Relaxed point defects in AgGeSiP3 (Cm)

Each is one defect in a periodic cell, named by the atoms that it adds and removes. Nearby atoms may have rearranged, and its site needn't be the most stable one. Unless it was free, the lattice is the bulk crystal's, which may come from another functional.

B in place of one Si atom (Ag9BGe9P27Si8, charge -1), loosely relaxed in r2SCAN:
54
Lattice="0 -11.2605 0 10.2995 0 5.0327 -8.8144 -5.6303 5.0559" pbc="T T T"
P -0.651 -9.342 1.459
P -0.658 -5.577 1.466
P -0.65 -1.814 1.465
P -3.663 -11.293 2.881
P 2.713 -9.42 2.907
P -3.657 -7.557 2.889
P 2.703 -5.665 2.898
P -3.67 -3.771 2.87
P 2.711 -1.915 2.911
Si 0.476 -9.431 3.321
Si 0.468 -5.682 3.333
Si 0.476 -1.931 3.326
P 6.395 -9.641 4.432
P 6.397 -1.777 4.452
P -6.384 -13.197 4.589
P -0.014 -11.326 4.575
P -6.379 -9.442 4.585
P -0.021 -7.571 4.585
P -6.315 -5.689 4.645
P 6.35 -5.715 4.555
P -0.021 -3.823 4.587
Ag -2.499 -14.961 5.019
Ag 3.957 -13.047 5.01
Ag -2.472 -11.127 4.995
Ag 3.962 -9.271 5.007
Ag -2.491 -7.304 5.036
Ag 3.901 -5.52 5.018
P -3.1 -13.078 6.493
P 3.271 -11.222 6.502
P -3.1 -9.308 6.499
P 3.247 -7.461 6.53
P 3.226 -3.722 6.54
Ge 7.344 -9.432 6.615
Ge 7.348 -1.883 6.626
Ge -5.378 -13.17 6.724
Ge 0.983 -11.285 6.711
Ge -5.38 -9.404 6.722
Ge 7.35 -5.665 6.689
P -2.934 -5.557 6.735
Ge 0.943 -7.484 6.752
Ge -5.244 -5.66 6.787
Ge 0.928 -3.832 6.758
P 0.244 -13.175 7.94
P 0.247 -9.409 7.942
P 0.08 -5.666 8.022
Si -1.984 -13.258 8.365
Si 4.41 -11.308 8.36
Si -1.982 -9.38 8.377
Si 4.416 -7.54 8.373
B -1.905 -5.699 8.397
Si 4.406 -3.81 8.377
Ag 1.495 -16.778 10.011
Ag 1.46 -13.03 10.045
Ag 1.465 -9.266 10.043

B in place of one Si atom (Ag9BGe9P27Si8, atomic moments summing to 0.6 μB), loosely relaxed in r2SCAN:
54
Lattice="0 -11.2605 0 10.2995 0 5.0327 -8.8144 -5.6303 5.0559" pbc="T T T"
P -0.647 -9.369 1.447
P -0.659 -5.598 1.452
P -0.65 -1.838 1.453
P -3.661 -11.285 2.876
P 2.714 -9.402 2.911
P -3.659 -7.55 2.87
P 2.708 -5.65 2.89
P -3.67 -3.763 2.858
P 2.715 -1.904 2.909
Si 0.476 -9.414 3.317
Si 0.472 -5.665 3.323
Si 0.478 -1.912 3.319
P 6.399 -9.595 4.438
P 6.388 -1.73 4.444
P 6.342 -5.663 4.54
P -6.393 -13.184 4.572
P -0.019 -11.305 4.568
P -6.389 -9.434 4.567
P -0.02 -7.548 4.575
P -6.32 -5.678 4.627
P -0.02 -3.803 4.576
Ag 3.952 -13.058 5.012
Ag -2.484 -11.219 5.013
Ag 3.962 -9.274 5.012
Ag -2.5 -7.373 5.038
Ag 3.894 -5.527 5.016
Ag -2.5 -3.797 5.023
P -3.105 -13.168 6.48
P 3.272 -11.224 6.488
P -3.102 -9.369 6.483
P 3.247 -7.462 6.519
P 3.224 -3.725 6.529
Ge 7.35 -9.427 6.615
Ge 7.348 -1.87 6.616
Ge -5.402 -13.165 6.708
Ge 0.981 -11.266 6.7
Ge -5.401 -9.396 6.703
Ge 0.94 -7.461 6.743
Ge 7.349 -5.652 6.676
P -2.942 -5.634 6.731
Ge 0.924 -3.813 6.748
Ge -5.278 -5.65 6.777
P 0.253 -13.152 7.931
P 0.255 -9.386 7.931
P 0.082 -5.641 8.016
Si 4.412 -11.298 8.349
Si -1.968 -13.226 8.367
Si -1.967 -9.346 8.373
Si 4.417 -7.533 8.364
B -1.899 -5.668 8.401
Si 4.409 -3.797 8.368
Ag 1.492 -16.808 10.008
Ag 1.453 -13.056 10.044
Ag 1.458 -9.292 10.04

One interstitial H atom (Ag9Ge9HP27Si9, charge +1), loosely relaxed in r2SCAN:
55
Lattice="0 -11.2605 0 10.2995 0 5.0327 -8.8144 -5.6303 5.0559" pbc="T T T"
P -0.657 -5.593 1.431
P -0.659 -1.852 1.45
P -0.653 -9.347 1.453
Ge -2.927 -9.442 1.679
Ge 3.306 -0.068 1.669
P -3.713 -3.825 2.822
P -3.674 -11.319 2.901
P 2.687 -9.429 2.903
P -3.682 -7.56 2.868
P 2.702 -5.687 2.868
P 2.687 -1.955 2.893
Si 0.456 -9.458 3.325
Si 0.471 -5.71 3.291
Si 0.466 -1.947 3.314
Si 6.894 -0.09 3.429
P 6.341 -5.708 4.538
P -6.4 -13.238 4.56
P -0.025 -11.349 4.574
P -6.401 -9.483 4.558
P 6.35 -9.452 4.589
P -0.013 -7.583 4.564
P -6.407 -5.734 4.554
P 0.016 -3.844 4.56
P 6.349 -1.984 4.574
Ag -2.354 -14.59 4.724
Ag 3.901 -13.036 4.987
Ag -2.481 -11.195 5.017
Ag 3.897 -9.277 4.997
Ag -2.46 -7.383 4.954
Ag 3.896 -5.515 4.969
H -3.086 -15.6 6.458
P -3.116 -13.136 6.505
P 3.272 -11.22 6.484
P -3.102 -9.325 6.477
P 3.267 -7.45 6.48
P 3.253 -3.716 6.482
P -3.166 -5.764 6.627
Ge -5.412 -13.195 6.691
Ge 0.991 -11.305 6.695
Ge -5.395 -9.442 6.683
Ge 0.989 -7.555 6.696
Ge 7.363 -5.692 6.66
Ge 0.981 -3.793 6.711
Ge 7.361 -1.92 6.693
P 0.259 -13.184 7.933
P 0.263 -9.434 7.926
P 0.272 -5.685 7.942
Si 4.395 -11.342 8.348
Si -1.964 -9.459 8.34
Si 4.39 -7.597 8.342
Si 4.373 -3.836 8.344
Si -1.961 -13.205 8.367
Ag 1.456 -16.798 10.05
Ag 1.459 -13.046 10.031
Ag 1.458 -9.283 10.025

One interstitial H atom (Ag9Ge9HP27Si9, charge -1), loosely relaxed in r2SCAN:
55
Lattice="0 -11.2605 0 10.2995 0 5.0327 -8.8144 -5.6303 5.0559" pbc="T T T"
Ag 0.003 -3.572 0.005
P -0.683 -5.522 1.447
P -0.687 -9.267 1.509
P -0.64 -1.756 1.497
Ge 3.426 -11.261 1.717
Ge -2.95 -9.404 1.711
Ge 3.486 -3.749 1.707
Ge -2.921 -1.905 1.705
H 1.021 -7.407 2.452
P -3.677 -11.296 2.934
P 2.722 -9.383 2.924
P -3.684 -7.524 2.937
P 2.811 -5.648 2.903
P -3.685 -3.792 2.911
P 2.711 -1.895 2.925
Si 0.612 -6.111 3.136
Si 0.487 -9.384 3.36
Si 0.48 -1.996 3.367
Si 6.842 -0.038 3.351
P 0.058 -3.975 4.448
P -6.392 -13.18 4.628
P 0.014 -11.345 4.561
P -6.361 -9.427 4.634
P 6.363 -9.427 4.597
P -6.393 -5.663 4.63
P 6.37 -5.702 4.571
P 6.371 -1.936 4.602
P -0.094 -7.629 4.707
Ag -2.361 -3.674 4.95
Ag 3.918 -13.015 5.033
Ag -2.43 -11.155 5.023
Ag 3.913 -9.242 5.038
Ag 3.943 -5.496 5.039
Ag -2.527 -7.369 5.066
P -3.031 -13.133 6.475
P 3.276 -11.188 6.536
P -3.056 -9.328 6.532
P 3.258 -3.692 6.526
P 3.253 -7.432 6.552
P -3.114 -5.535 6.556
Ge 0.951 -3.793 6.616
Ge -5.312 -13.149 6.731
Ge 0.981 -11.29 6.704
Ge 7.361 -5.662 6.709
Ge 0.968 -7.533 6.78
P 0.271 -13.192 7.902
P 0.286 -9.433 7.999
P 0.249 -5.63 7.962
Si -1.942 -13.184 8.359
Si 4.395 -11.301 8.405
Si -1.943 -9.429 8.408
Si 4.39 -7.533 8.41
Si 4.385 -3.779 8.389
Ag 1.406 -12.975 9.999
Ag 1.449 -16.691 10.069

One interstitial S atom (Ag9Ge9P27SSi9, charge -2), loosely relaxed in r2SCAN:
55
Lattice="0 -11.2605 0 10.2995 0 5.0327 -8.8144 -5.6303 5.0559" pbc="T T T"
Ag 0.072 -3.613 0.133
P -0.63 -5.708 1.331
P -0.654 -1.75 1.495
Ge 3.285 -11.134 1.748
P -0.739 -9.373 1.668
P 2.993 -5.495 2.614
P -3.775 -11.235 2.784
P 2.396 -9.339 2.844
P -3.757 -7.486 2.805
P -3.645 -3.774 2.855
P 2.686 -1.808 2.894
Si 0.739 -5.348 2.964
Si 0.466 -1.904 3.378
Si 0.339 -9.982 3.51
S 1.262 -7.001 4.102
P 6.287 -9.445 4.469
P 6.398 -5.795 4.497
P 0.059 -3.839 4.46
P -6.165 -13.156 4.627
P -6.338 -9.355 4.57
P -6.419 -5.626 4.58
P 6.361 -1.973 4.551
P -0.328 -11.663 4.834
P -0.315 -8.138 4.811
Ag -2.386 -14.92 4.936
Ag -2.769 -10.799 4.9
Ag 3.822 -9.284 4.883
Ag -2.594 -7.057 4.88
Ag 3.978 -5.554 4.903
Ag 3.898 -13.037 5.014
Ag -8.596 -13.258 5.128
P -2.643 -12.877 6.32
P 3.202 -11.195 6.483
P -2.95 -9.034 6.529
P 3.156 -7.491 6.475
P -3.224 -5.401 6.546
P 3.342 -3.781 6.453
Ge 7.285 -9.378 6.62
Ge 7.372 -5.641 6.637
Ge 1.054 -3.927 6.627
Ge -5.229 -9.18 6.652
Ge 7.357 -1.874 6.687
Ge -4.969 -13.235 6.77
Ge 0.949 -11.468 6.819
Ge 0.87 -7.8 6.833
P 0.218 -5.771 7.888
P 0.453 -13.395 8.063
P 0.302 -9.621 8.17
Si -1.792 -13.241 8.278
Si 4.34 -11.293 8.343
Si 4.313 -7.499 8.311
Si -2.004 -5.689 8.336
Si -1.92 -9.493 8.413
Si 4.419 -3.761 8.36
Ag 1.39 -16.648 10.005

One interstitial S atom (Ag9Ge9P27SSi9), loosely relaxed in r2SCAN:
55
Lattice="0 -11.2605 0 10.2995 0 5.0327 -8.8144 -5.6303 5.0559" pbc="T T T"
Ag 0.107 -7.465 0.168
P -0.7 -9.505 1.374
P -0.645 -5.562 1.455
P -0.707 -1.865 1.562
Ge 3.382 -11.222 1.685
Ge 3.356 -3.654 1.705
P 2.868 -9.174 2.74
P -3.755 -11.27 2.849
P -3.693 -7.545 2.881
P 2.762 -5.604 2.857
P -3.685 -3.797 2.904
Si 0.591 -9.002 3.014
P 2.585 -1.818 2.969
Si 0.525 -5.656 3.305
Si 6.798 -3.832 3.342
Si 0.351 -2.076 3.454
S 1.209 -10.58 4.228
P 6.322 -9.514 4.547
P -0.059 -7.462 4.498
P -6.316 -13.172 4.588
P -6.423 -9.411 4.594
P 6.365 -5.751 4.575
P -6.389 -5.693 4.59
P -0.009 -3.945 4.632
P 6.294 -1.98 4.592
P -0.372 -11.755 4.929
Ag -2.721 -10.965 4.978
Ag 3.935 -9.219 4.979
Ag -2.497 -7.374 4.972
Ag 3.915 -5.525 4.991
Ag -2.476 -3.734 4.997
Ag 3.852 -13.015 5.06
P -2.857 -13.05 6.449
P 3.141 -11.186 6.538
P 3.242 -7.457 6.488
P -3.147 -5.596 6.528
P 3.26 -3.731 6.52
Ge -5.13 -12.997 6.599
P -3.176 -9.225 6.569
Ge 0.959 -7.644 6.639
Ge 7.325 -9.401 6.673
Ge 7.364 -5.665 6.704
Ge 7.314 -1.91 6.714
Ge 0.987 -3.889 6.78
Ge 0.874 -11.524 6.928
P 0.196 -9.494 7.929
P 0.23 -5.805 7.926
P 0.326 -13.381 8.204
Si -1.908 -13.257 8.423
Si 4.327 -11.298 8.35
Si 4.372 -7.559 8.354
Si -1.996 -5.747 8.371
Si 4.397 -3.81 8.375
Ag 1.414 -9.224 10.018
Ag 1.47 -5.701 10

One interstitial S atom (Ag9Ge9P27SSi9, charge -1, atomic moments summing to 0.5 μB), loosely relaxed in r2SCAN:
55
Lattice="0 -11.2605 0 10.2995 0 5.0327 -8.8144 -5.6303 5.0559" pbc="T T T"
P -0.577 -9.456 1.469
P -0.694 -5.428 1.579
P -0.78 -1.839 1.555
Ge -2.845 -9.476 1.689
Ge 3.38 -3.778 1.697
Ge 3.374 -0.028 1.696
Ge -2.979 -5.628 1.762
P -3.72 -11.264 2.923
P -3.619 -7.602 2.892
P 2.701 -5.658 2.902
P 2.634 -1.912 2.912
P 2.716 -9.45 2.971
P -3.812 -3.806 3
Si 6.83 -0.071 3.338
Si 0.539 -9.507 3.375
Si 0.502 -5.711 3.383
Si 6.806 -3.822 3.353
Si 0.413 -1.955 3.374
P -5.42 -12.876 4.472
P -0.104 -11.361 4.604
P 6.42 -9.468 4.611
P -6.444 -9.383 4.605
P 0.005 -7.625 4.586
P -6.396 -5.885 4.574
P 6.41 -5.73 4.616
P -0.051 -3.855 4.615
P 6.322 -1.964 4.601
S -7.111 -14.11 4.744
Ag 3.869 -13.04 4.997
Ag -2.533 -11.077 5.032
Ag 3.978 -9.293 5.013
Ag -2.45 -7.384 5.018
Ag 3.971 -5.606 4.975
Ag -2.497 -14.931 5.057
Ag 9.755 -7.325 5.226
P 3.259 -3.781 6.415
P 3.222 -11.219 6.479
P 3.299 -7.502 6.511
P -3.143 -5.597 6.548
P -2.875 -13.024 6.575
P -3.151 -9.295 6.557
Ge 0.955 -11.29 6.706
Ge 1.005 -7.574 6.712
Ge 0.995 -3.801 6.717
Ge 7.237 -13.185 6.783
Ge -5.158 -13.13 6.805
P 0.217 -9.433 7.947
P 0.241 -5.699 7.923
P 0.327 -13.17 7.971
Si 4.341 -11.132 8.333
Si 4.234 -4.032 8.331
Si -1.857 -13.207 8.437
Si 4.452 -7.635 8.366
Ag 1.41 -9.187 10.045
Ag 1.443 -5.712 10.022

One interstitial O atom (Ag9Ge9OP27Si9, charge -2), loosely relaxed in r2SCAN:
55
Lattice="0 -11.2605 0 10.2995 0 5.0327 -8.8144 -5.6303 5.0559" pbc="T T T"
P -0.825 -9.296 1.406
P -0.764 -5.386 1.537
P -0.65 -1.761 1.498
Ge 3.453 -7.534 1.702
Ge -2.937 -1.93 1.704
Ge 3.437 -0.047 1.708
O 1.058 -7.521 2.392
P -3.726 -11.34 2.936
P 2.778 -9.459 2.915
P -3.737 -7.574 2.901
P 2.806 -5.605 2.914
P -3.732 -3.809 2.922
P 2.696 -1.917 2.911
Si 0.562 -8.999 3.122
Si 0.585 -6.043 3.178
Si 6.824 -0.064 3.336
Si 0.457 -1.939 3.392
P 0.04 -11.244 4.461
P 0.03 -3.929 4.467
P -6.457 -13.193 4.642
P -6.384 -9.455 4.62
P 6.306 -9.456 4.553
P -6.405 -5.687 4.632
P 6.339 -5.721 4.564
P 6.358 -1.966 4.592
P -0.159 -7.55 4.754
Ag -2.4 -14.935 4.963
Ag 3.901 -13.043 5.023
Ag -2.39 -11.172 4.977
Ag -2.589 -7.411 5.019
Ag 10.068 -7.224 5.009
Ag 3.881 -9.274 5.063
Ag 3.916 -5.491 5.058
P -3.061 -13.108 6.464
P 3.242 -11.221 6.533
P -3.07 -9.366 6.508
P 3.211 -7.447 6.539
P -3.109 -5.576 6.528
P 3.222 -3.7 6.55
Ge 0.931 -11.303 6.619
Ge 0.915 -3.776 6.636
Ge 7.263 -9.464 6.701
Ge -5.343 -9.388 6.747
Ge 7.307 -5.673 6.717
Ge 0.927 -7.536 6.781
P 0.252 -13.166 7.913
P 0.259 -9.455 7.965
P 0.231 -5.638 7.971
Si -1.969 -13.198 8.335
Si 4.344 -15.033 8.413
Si 4.354 -11.354 8.404
Si -1.965 -9.453 8.387
Si 4.353 -7.556 8.395
Ag 1.471 -9.193 10.046
Ag 1.451 -16.717 10.067

One interstitial O atom (Ag9Ge9OP27Si9), loosely relaxed in r2SCAN:
55
Lattice="0 -11.2605 0 10.2995 0 5.0327 -8.8144 -5.6303 5.0559" pbc="T T T"
Ag 0.073 -3.654 0.051
P -0.646 -5.641 1.388
P -0.632 -1.797 1.443
P -0.649 -9.348 1.524
P 2.832 -5.497 2.777
P 2.754 -1.866 2.845
P -3.661 -11.296 2.885
P 2.658 -9.367 2.918
P -3.672 -7.518 2.869
P -3.661 -3.781 2.875
Si 0.612 -5.415 3.123
Si 0.519 -1.938 3.294
Si 0.436 -9.605 3.399
O 0.827 -6.791 4.036
P -6.326 -9.404 4.547
P -0.017 -3.774 4.517
P -6.371 -13.188 4.569
P -0.006 -11.448 4.609
P 6.348 -9.478 4.568
P -6.383 -5.662 4.564
P 6.345 -5.727 4.553
P 6.379 -1.97 4.553
P -0.134 -7.866 4.771
Ag -2.467 -14.894 4.972
Ag 3.928 -13.018 4.968
Ag -2.471 -11.229 4.988
Ag 3.899 -9.26 5.006
Ag -2.51 -7.365 4.985
Ag 3.909 -5.493 4.963
P -3.118 -13.114 6.52
P 3.278 -11.217 6.494
P -2.953 -9.325 6.455
P 3.219 -7.428 6.477
P -3.103 -5.552 6.503
P 3.278 -3.691 6.475
Ge -5.225 -9.304 6.616
Ge -5.388 -16.839 6.711
Ge -5.403 -13.118 6.716
Ge 1.006 -11.369 6.746
Ge 7.366 -9.413 6.696
Ge 7.371 -5.642 6.674
Ge 0.999 -3.854 6.66
Ge 7.381 -1.903 6.685
Ge 0.965 -7.705 6.829
P 0.256 -13.268 7.929
P 0.254 -5.728 7.916
P 0.311 -9.555 8.082
Si 4.393 -7.523 8.31
Si 4.406 -3.791 8.339
Si -1.973 -13.226 8.368
Si 4.416 -11.301 8.35
Si -1.926 -9.475 8.386
Si -1.968 -5.701 8.358
Ag 1.463 -16.73 10.01
Ag 1.484 -13.115 10.011

One interstitial O atom (Ag9Ge9OP27Si9, charge -1, atomic moments summing to 0.6 μB), loosely relaxed in r2SCAN:
55
Lattice="0 -11.2605 0 10.2995 0 5.0327 -8.8144 -5.6303 5.0559" pbc="T T T"
P -0.776 -9.44 1.453
P -0.778 -5.595 1.45
P -0.665 -1.878 1.505
Ge 3.447 -7.516 1.702
Ge 3.443 -0.025 1.707
O 1.064 -7.505 2.431
P -3.717 -11.285 2.939
P 2.796 -9.439 2.921
P -3.727 -7.514 2.906
P 2.799 -5.584 2.899
P -3.73 -3.76 2.931
P 2.706 -1.891 2.912
Si 0.591 -8.982 3.175
Si 0.583 -6.011 3.188
Si 0.477 -13.167 3.41
P 0.04 -11.204 4.472
P 6.32 -5.703 4.538
P 0.027 -3.894 4.465
P -6.441 -13.174 4.638
P -6.393 -9.429 4.62
P 6.319 -9.432 4.553
P -6.399 -5.67 4.632
P 6.347 -1.941 4.578
P -0.166 -7.521 4.773
Ag -2.4 -14.934 4.97
Ag 3.897 -13.025 5.027
Ag -2.391 -11.168 4.987
Ag 10.26 -11.231 5.031
Ag 10.1 -7.457 4.982
Ag -2.594 -7.405 5.026
Ag 3.9 -5.488 5.043
Ag 10.256 -3.701 5.04
Ag 3.898 -9.265 5.069
P -3.071 -13.098 6.45
P 3.243 -11.207 6.531
P -3.077 -9.352 6.497
P 3.212 -7.436 6.531
P -3.102 -5.563 6.525
P 3.23 -3.694 6.537
Ge 0.938 -11.293 6.628
Ge 0.928 -3.787 6.63
Ge 7.324 -13.152 6.728
Ge -5.349 -9.366 6.743
Ge 7.266 -9.412 6.702
Ge 7.259 -5.62 6.692
Ge 0.932 -7.535 6.791
P 0.238 -13.179 7.88
P 0.253 -9.456 7.974
P 0.235 -5.639 7.972
Si -1.975 -13.187 8.319
Si 4.343 -15.016 8.407
Si 4.355 -11.317 8.401
Si -1.972 -9.434 8.378
Si 4.353 -7.533 8.388
Si -1.985 -5.674 8.39

One interstitial Li atom (Ag9Ge9LiP27Si9, charge +1), loosely relaxed in r2SCAN:
55
Lattice="0 -11.2605 0 10.2995 0 5.0327 -8.8144 -5.6303 5.0559" pbc="T T T"
P -0.64 -9.326 1.467
P -0.652 -5.562 1.479
P -0.654 -1.821 1.473
Ge -2.913 -9.415 1.722
Ge -2.926 -5.646 1.698
Ge -2.928 -1.91 1.689
Li 5.09 -9.354 2.536
P -3.677 -11.304 2.906
P 2.68 -9.416 2.854
P -3.676 -7.541 2.9
P 2.688 -5.63 2.932
P -3.667 -3.784 2.933
P 2.688 -1.928 2.914
Si 0.46 -9.437 3.346
Si 0.458 -5.665 3.348
Si 0.459 -1.935 3.34
P -6.405 -13.197 4.563
P -0.003 -11.327 4.591
P -6.389 -9.453 4.586
P 6.432 -9.44 4.594
P 0.004 -7.572 4.589
P -6.404 -5.714 4.562
P 6.358 -5.657 4.609
P -0.038 -3.812 4.606
P 6.356 -1.946 4.597
Ag 3.91 -13.009 4.997
Ag -2.438 -11.115 4.97
Ag 3.933 -9.276 4.977
Ag -2.439 -7.497 4.97
Ag 3.907 -5.501 5.02
Ag -2.492 -14.92 5.068
P -3.1 -13.019 6.536
P 3.277 -11.191 6.493
P -3.103 -9.36 6.529
P 3.283 -7.457 6.485
P -3.086 -5.71 6.51
P 3.274 -3.679 6.51
Ge -5.438 -13.082 6.697
Ge 1.001 -11.271 6.719
Ge -5.387 -9.41 6.719
Ge 1.006 -7.543 6.716
Ge -5.421 -5.728 6.687
Ge 0.994 -3.774 6.721
P 0.285 -5.67 7.945
P 0.283 -13.153 7.951
P 0.268 -9.41 7.955
Si -1.928 -13.118 8.41
Si 4.394 -11.304 8.358
Si -1.961 -9.422 8.385
Si 4.396 -7.575 8.355
Si -1.93 -5.722 8.396
Si 4.402 -3.811 8.369
Ag 1.461 -16.779 10.059
Ag 1.458 -13.004 10.066
Ag 1.467 -9.26 10.054

One interstitial Li atom (Ag9Ge9LiP27Si9, charge -1), loosely relaxed in r2SCAN:
55
Lattice="0 -11.2605 0 10.2995 0 5.0327 -8.8144 -5.6303 5.0559" pbc="T T T"
P -0.585 -5.628 1.51
P -0.687 -1.843 1.501
P -0.663 -9.355 1.576
Ge 3.312 -3.808 1.732
Ge 3.328 -11.247 1.764
Li 1.262 -7.701 1.907
P -3.763 -11.205 2.793
P 2.756 -5.795 2.837
P 2.525 -9.422 2.945
P -3.701 -7.499 2.889
P -3.65 -3.765 2.898
P 2.597 -1.917 2.951
Si 6.818 -3.795 3.349
Si 0.549 -5.716 3.403
Si 0.381 -1.964 3.403
Si 0.404 -9.736 3.485
P 6.33 -9.392 4.473
P 6.414 -5.726 4.542
P -6.417 -9.416 4.601
P -0.021 -7.668 4.593
P -6.406 -5.656 4.629
P -0.017 -3.901 4.625
P 6.319 -1.919 4.575
P -6.18 -13.175 4.664
P -0.317 -11.502 4.738
Ag -2.717 -10.583 4.871
Ag -2.467 -14.865 5.039
Ag 3.858 -13.047 5.034
Ag 10.239 -11.128 5.028
Ag 3.897 -9.243 4.965
Ag -2.461 -7.285 4.975
Ag 3.948 -5.6 4.96
Ag 10.238 -3.657 5.013
P -2.565 -12.722 6.271
P 3.221 -11.181 6.475
P 3.247 -7.474 6.53
P -3.183 -5.492 6.523
P 3.327 -3.776 6.494
Ge 7.327 -9.334 6.628
Ge -4.773 -13.38 6.741
Ge 7.331 -13.126 6.704
Ge 0.942 -11.344 6.713
P -3.246 -9.064 6.652
Ge 0.966 -7.581 6.719
Ge 7.39 -5.65 6.694
Ge 1.049 -3.851 6.719
P 0.384 -13.239 7.965
P 0.221 -9.456 7.958
P 0.252 -5.702 7.96
Si -1.829 -13.163 8.264
Si 4.331 -11.294 8.355
Si 4.366 -7.515 8.395
Si -1.99 -5.657 8.354
Si 4.412 -3.774 8.39
Ag 1.588 -12.96 9.941

One interstitial F atom (Ag9FGe9P27Si9, charge +1), loosely relaxed in r2SCAN:
55
Lattice="0 -11.2605 0 10.2995 0 5.0327 -8.8144 -5.6303 5.0559" pbc="T T T"
Ag -0.097 -3.142 0.128
P -0.728 -5.25 1.392
P -0.678 -10.249 1.606
Ge 3.4 -3.773 1.706
P -0.779 -1.298 1.746
Ge 3.446 -0.028 1.69
F 0.595 -7.641 2.134
P -3.58 -7.535 2.863
P 2.703 -5.695 2.889
P -3.71 -3.75 2.901
P 2.698 -1.888 2.931
P -3.771 -11.224 3.03
P 2.766 -9.45 2.951
Si 0.481 -6.034 3.093
Si 6.828 -3.793 3.34
Si -5.983 -11.259 3.44
Si 0.542 -9.495 3.413
Si 0.513 -13.152 3.523
P 0.009 -3.914 4.437
P 6.302 -5.696 4.532
P -6.428 -13.178 4.635
P 6.365 -9.475 4.553
P -6.442 -9.345 4.636
P -0.086 -7.666 4.644
P -6.256 -5.668 4.559
P 6.323 -1.917 4.578
P 0.015 -11.3 4.758
Ag -2.41 -14.905 4.944
Ag 3.882 -13.02 5.046
Ag -2.519 -7.4 5.027
Ag 3.873 -5.523 4.995
Ag -2.46 -11.153 5.086
Ag 3.952 -9.31 5.06
P -3.081 -13.135 6.489
P -3.13 -9.31 6.538
P 3.288 -7.471 6.497
P -3.109 -5.554 6.49
P 3.236 -3.715 6.486
P 3.264 -11.218 6.578
Ge 7.31 -5.601 6.641
Ge 0.94 -3.756 6.594
Ge -5.357 -13.191 6.739
Ge 7.326 -9.499 6.687
Ge 0.991 -7.569 6.71
Ge 7.187 -13.062 6.77
Ge 1.005 -11.279 6.851
P 0.188 -5.658 7.785
P 0.234 -13.216 7.948
P 0.264 -9.375 8.044
Si 4.469 -7.544 8.34
Si -1.997 -5.698 8.344
Si -1.98 -13.196 8.363
Si 4.361 -3.739 8.351
Ag 1.638 -5.755 9.656
Ag 1.447 -12.624 9.894

One interstitial F atom (Ag9FGe9P27Si9, atomic moments summing to 0.5 μB), loosely relaxed in r2SCAN:
55
Lattice="0 -11.2605 0 10.2995 0 5.0327 -8.8144 -5.6303 5.0559" pbc="T T T"
Ag -0.076 -3.21 0.095
P -0.771 -5.277 1.422
P -0.609 -10.419 1.623
Ge -2.808 -9.325 1.639
Ge 3.397 -3.782 1.701
P -0.695 -1.412 1.746
Ge 3.452 -0.022 1.7
Ge -3.056 -13.009 1.757
F 0.58 -7.705 2.1
P -3.709 -7.445 2.859
P 2.678 -5.716 2.88
P -3.724 -3.687 2.907
P 2.722 -1.903 2.943
P -3.699 -11.115 2.964
P 2.785 -9.456 2.977
Si 0.457 -6.111 3.076
Si 6.813 -3.778 3.346
Si -5.909 -11.216 3.418
Si 0.56 -9.588 3.391
Si 0.538 -13.224 3.533
P 6.289 -5.672 4.543
P 0.014 -3.972 4.453
P -6.417 -13.122 4.625
P 6.369 -9.442 4.575
P -6.431 -9.325 4.629
P -0.114 -7.748 4.607
P -6.292 -5.6 4.592
P 6.352 -1.888 4.598
P 0.043 -11.367 4.761
Ag -2.41 -14.911 4.957
Ag -2.55 -7.422 4.986
Ag 3.85 -5.513 4.987
Ag 3.908 -13.02 5.061
Ag -2.44 -11.15 5.065
Ag 3.952 -9.284 5.096
P -3.082 -13.12 6.484
P -3.137 -9.321 6.538
P 3.234 -7.444 6.508
P -3.107 -5.581 6.481
P 3.226 -3.708 6.504
P 3.276 -11.21 6.588
Ge 0.927 -3.776 6.607
Ge -5.354 -13.201 6.737
Ge 0.945 -7.584 6.684
Ge 7.253 -5.557 6.677
Ge 1.011 -11.3 6.861
P 0.151 -5.677 7.772
P 0.221 -13.228 7.959
P 0.246 -9.386 8.035
Si 4.355 -14.963 8.367
Si -2 -13.194 8.371
Si 4.399 -7.465 8.363
Si -2.025 -5.658 8.359
Ag 1.622 -5.745 9.598
Ag 1.444 -12.602 9.888
